Relaxed surfaces of ZnNiGe2O6 (C2/c)

Miller indices refer to the conventional cell with roughly a = 9.8 Å, b = 9.1 Å, c = 5.3 Å, beta = 103.3°. A slab's termination, or an adsorbate's site, needn't be the most stable one. Unless it was free, the lattice is the bulk crystal's, which may come from another functional.

A (010) slab with O added as an adsorbate (Ge8Ni4O25Zn4), relaxed in r2SCAN with the first 23 atoms held:
41
Lattice="5.1626 0 0 2.0239 9.4482 0 0 0 22.8628" pbc="T T F"
O 3.708 3.486 5.782
O 6.06 5.962 5.782
Zn 2.303 4.724 6.108
Ge 4.598 2.768 7.054
Ge 5.17 6.68 7.054
O 4.819 1.044 7.189
O 4.949 8.404 7.189
O 1.133 3.38 7.316
O 3.472 6.068 7.316
Ni 1.291 0 7.364
O 3.75 3.38 8.557
O 6.018 6.068 8.557
Ni 3.872 0 8.728
O 2.16 1.107 8.756
Ge 2.052 2.859 8.781
Ge 2.553 6.589 8.781
O 2.445 8.341 8.756
Zn 4.884 4.724 9.941
O 1.355 3.638 10.143
O 3.25 5.81 10.143
O 4.82 1.087 10.22
O 4.948 8.362 10.22
Zn 1.291 0 10.423
Ge 4.142 1.882 11.591
Ni 2.288 4.718 11.606
O 5.727 5.798 11.579
Ge 5.639 7.55 11.573
O 4.06 3.646 11.671
O 2.438 1.373 11.791
O 2.176 8.063 11.802
O 5.053 1.308 13.039
O 4.718 8.091 13.029
O 1.321 3.663 13.088
Ni 4.875 4.709 13.142
O 3.25 5.726 13.098
Ge 1.572 1.935 13.302
Ge 3.036 7.466 13.305
Zn 5.899 9.411 14.252
O 2.484 1.23 14.561
O 5.281 5.337 14.621
O 2.168 8.203 14.576

A (010) slab with O added as an adsorbate (Ge8Ni4O25Zn4, net moment 2 μB), relaxed in r2SCAN with the first 23 atoms held:
41
Lattice="5.1626 0 0 2.0239 9.4482 0 0 0 22.8628" pbc="T T F"
O 3.708 3.486 5.782
O 6.06 5.962 5.782
Zn 2.303 4.724 6.108
Ge 4.598 2.768 7.054
Ge 5.17 6.68 7.054
O 4.819 1.044 7.189
O 4.949 8.404 7.189
O 1.133 3.38 7.316
O 3.472 6.068 7.316
Ni 1.291 0 7.364
O 3.75 3.38 8.557
O 6.018 6.068 8.557
Ni 3.872 0 8.728
O 2.16 1.107 8.756
Ge 2.052 2.859 8.781
Ge 2.553 6.589 8.781
O 2.445 8.341 8.756
Zn 4.884 4.724 9.941
O 1.355 3.638 10.143
O 3.25 5.81 10.143
O 4.82 1.087 10.22
O 4.948 8.362 10.22
Zn 1.291 0 10.423
Ge 4.133 1.887 11.582
O 4.041 3.645 11.582
Ni 2.313 4.725 11.609
Ge 5.63 7.566 11.588
O 5.714 5.801 11.661
O 2.433 1.382 11.807
O 2.172 8.071 11.786
O 5.06 1.335 13.025
O 4.717 8.122 13.039
O 1.35 3.714 13.104
Ni 4.886 4.72 13.088
O 3.275 5.773 13.092
Ge 1.574 1.975 13.315
Ge 3.032 7.502 13.298
Zn 3.875 0.027 14.264
O 4.368 3.943 14.515
O 2.428 1.215 14.581
O 2.12 8.199 14.56

A (010) slab with O added as an adsorbate (Ge8Ni4O25Zn4), relaxed in HSE06+D4 with the first 23 atoms held:
41
Lattice="5.1626 0 0 2.0239 9.4482 0 0 0 22.8628" pbc="T T F"
O 3.708 3.486 5.782
O 6.06 5.962 5.782
Zn 2.303 4.724 6.108
Ge 4.598 2.768 7.054
Ge 5.17 6.68 7.054
O 4.819 1.044 7.189
O 4.949 8.404 7.189
O 1.133 3.38 7.316
O 3.472 6.068 7.316
Ni 1.291 0 7.364
O 3.75 3.38 8.557
O 6.018 6.068 8.557
Ni 3.872 0 8.728
O 2.16 1.107 8.756
Ge 2.052 2.859 8.781
Ge 2.553 6.589 8.781
O 2.445 8.341 8.756
Zn 4.884 4.724 9.941
O 1.355 3.638 10.143
O 3.25 5.81 10.143
O 4.82 1.087 10.22
O 4.948 8.362 10.22
Zn 1.291 0 10.423
Ge 4.139 1.883 11.577
Ni 2.291 4.723 11.602
O 5.719 5.808 11.578
Ge 5.636 7.553 11.565
O 4.061 3.639 11.663
O 2.437 1.393 11.776
O 2.171 8.047 11.794
O 5.058 1.319 13.011
O 4.707 8.107 12.999
O 1.302 3.669 13.085
Ni 4.876 4.716 13.085
O 3.277 5.733 13.098
Ge 1.567 1.949 13.277
Ge 3.04 7.464 13.288
Zn 5.892 9.414 14.246
O 2.488 1.258 14.528
O 5.379 5.45 14.523
O 2.177 8.215 14.546
